Relaxed structures from a DFT study of Ni(CO)4 adsorbed on Al/Ni-terminated NiAl(110) precovered with 4.3 C2H5 per nm²

They can include metastable forms and reference structures, such as a clean host or a free molecule. Learned potentials proposed many of the starting structures, and made any amorphous part.

A slab (Al32C12H20Ni33O4), relaxed in rev-vdW-DF2 with the first 32 atoms held:
101
Lattice="9.9787 0 0 -3.3262 9.408 0 0 0 27.5" pbc="T T F"
Ni 0 0 6
Al 2.495 0 6
Ni 4.989 0 6
Al 7.484 0 6
Al -0.832 2.352 6
Ni 1.663 2.352 6
Al 4.158 2.352 6
Ni 6.652 2.352 6
Ni -1.663 4.704 6
Al 0.832 4.704 6
Ni 3.326 4.704 6
Al 5.821 4.704 6
Al -2.495 7.056 6
Ni 0 7.056 6
Al 2.495 7.056 6
Ni 4.989 7.056 6
Al 0.832 1.176 8.037
Ni 3.326 1.176 8.037
Al 5.821 1.176 8.037
Ni 8.316 1.176 8.037
Ni 0 3.528 8.037
Al 2.495 3.528 8.037
Ni 4.989 3.528 8.037
Al 7.484 3.528 8.037
Al -0.832 5.88 8.037
Ni 1.663 5.88 8.037
Al 4.158 5.88 8.037
Ni 6.653 5.88 8.037
Ni -1.663 8.232 8.037
Al 0.832 8.232 8.037
Ni 3.326 8.232 8.037
Al 5.821 8.232 8.037
Ni 5.007 0.005 10.003
Al -0.802 2.329 9.998
Ni 6.65 2.351 10.011
Ni -1.657 4.695 10.034
Al 5.834 4.723 10.034
Ni -0.012 7.038 10.017
Al 2.517 7.04 9.979
Al 2.508 0.003 10.104
Al 4.168 2.334 10.063
Ni 1.73 2.362 10.145
Al 0.846 4.675 10.058
Ni 3.318 4.66 10.071
Al -2.479 7.042 10.059
Ni 5.033 7.088 10.108
Al 4.18 9.403 10.059
Ni 6.657 9.351 10.118
Ni 8.35 1.238 11.929
Ni -0.045 3.451 11.928
Ni 5.029 3.564 11.915
Ni 1.709 5.936 11.895
Ni 3.275 8.17 11.897
Ni 6.657 5.848 12.003
Ni -1.666 8.187 12.029
Al 0.851 8.214 12.033
Al 0.881 1.143 12.121
Al 5.868 1.134 12.12
Ni 3.471 1.209 12.105
Al 7.478 3.494 12.119
Al -0.753 5.816 12.098
Al 4.178 5.856 12.101
Al 2.464 3.571 12.443
Al 5.744 8.268 12.423
C -1.777 6.61 13.739
H 7.16 6.244 13.92
H -1.866 7.724 13.895
C 4.487 1.3 13.971
H 5.584 1.149 14.171
H 4.339 2.338 14.301
H 4.095 8.319 14.358
C 5.193 8.475 14.404
C 2.145 3.719 14.465
H 8.639 0.152 14.588
H 1.06 3.886 14.579
H 0.757 8.687 14.728
H 2.685 0.368 14.812
H 0.139 6.407 14.819
C 3.777 0.323 14.919
H 2.335 2.718 14.887
H -0.887 4.968 14.898
H 2.686 5.803 14.866
C -0.906 6.069 14.898
H 4.018 4.663 15.106
C 2.929 4.789 15.227
H 5.665 6.577 15.397
O 6.52 3.949 15.622
C 5.769 7.66 15.562
H 6.836 7.873 15.727
H -1.304 6.402 15.873
H 4.024 0.548 15.972
C 7.002 3.159 16.301
H 2.715 4.765 16.311
H 5.25 7.883 16.51
O 0.544 1.317 16.573
C -0.533 1.563 16.877
C 6.765 0.415 17.381
Ni 7.749 1.935 17.399
O 2.808 8.865 17.384
C 7.783 2.602 19.082
O 7.804 3.026 20.147

A slab (Al32C8H20Ni32), relaxed in rev-vdW-DF2 with the first 32 atoms held:
92
Lattice="9.9787 0 0 -3.3262 9.408 0 0 0 27.5" pbc="T T F"
Ni 0 0 6
Al 2.495 0 6
Ni 4.989 0 6
Al 7.484 0 6
Al -0.832 2.352 6
Ni 1.663 2.352 6
Al 4.158 2.352 6
Ni 6.652 2.352 6
Ni -1.663 4.704 6
Al 0.832 4.704 6
Ni 3.326 4.704 6
Al 5.821 4.704 6
Al -2.495 7.056 6
Ni 0 7.056 6
Al 2.495 7.056 6
Ni 4.989 7.056 6
Al 0.832 1.176 8.037
Ni 3.326 1.176 8.037
Al 5.821 1.176 8.037
Ni 8.316 1.176 8.037
Ni 0 3.528 8.037
Al 2.495 3.528 8.037
Ni 4.989 3.528 8.037
Al 7.484 3.528 8.037
Al -0.832 5.88 8.037
Ni 1.663 5.88 8.037
Al 4.158 5.88 8.037
Ni 6.653 5.88 8.037
Ni -1.663 8.232 8.037
Al 0.832 8.232 8.037
Ni 3.326 8.232 8.037
Al 5.821 8.232 8.037
Ni 5.013 0.017 9.968
Al 4.161 2.358 10.034
Ni 6.669 2.352 10.038
Al 0.845 4.689 9.995
Al 5.827 4.671 10.034
Ni -0.018 7.027 10.042
Al 2.503 7.059 10.035
Al 4.19 9.397 9.995
Ni 0.051 0.01 10.125
Al -0.814 2.342 10.057
Ni 1.648 2.314 10.076
Ni -1.666 4.721 10.082
Ni 3.369 4.736 10.092
Ni 4.987 6.994 10.095
Al 7.486 7.047 10.089
Al -0.826 9.391 10.088
Ni 8.288 1.142 11.928
Ni 0.03 3.591 11.928
Ni 1.62 5.845 11.881
Ni 3.349 8.299 11.902
Ni 3.381 1.201 11.95
Ni 4.98 3.473 11.98
Ni 6.545 5.809 11.967
Al 0.896 8.264 12.021
Al 5.825 1.146 12.132
Al 2.505 3.519 12.087
Al 7.548 3.482 12.133
Ni -1.652 8.217 12.055
Al 5.8 8.223 12.089
Al -0.792 5.905 12.265
Al 0.824 1.201 12.443
Al 4.048 5.942 12.412
C 6.476 4.275 13.759
H 5.452 3.866 13.926
H 6.329 5.377 13.9
H -1.744 8.053 13.912
C -1.247 7.036 13.995
C 3.655 5.885 14.427
C 0.956 1.376 14.484
H 2.557 5.982 14.493
H -2.051 6.445 14.459
H 0.731 7.818 14.591
H 0.858 2.46 14.676
H 1.988 1.105 14.77
H 8.402 4.096 14.844
H 3.884 4.875 14.811
C 7.354 3.767 14.93
H 4.051 7.974 14.939
H 8.877 0.837 15.002
H 7.367 2.666 14.96
C -0.084 7.184 14.984
H 0.366 6.207 15.224
H 6.699 8.915 15.183
C -0.07 0.596 15.305
H 5.419 6.897 15.258
C 4.317 6.962 15.286
H 6.957 4.13 15.894
H -0.421 7.646 15.928
H 4.018 6.885 16.346
H 0.021 0.809 16.385
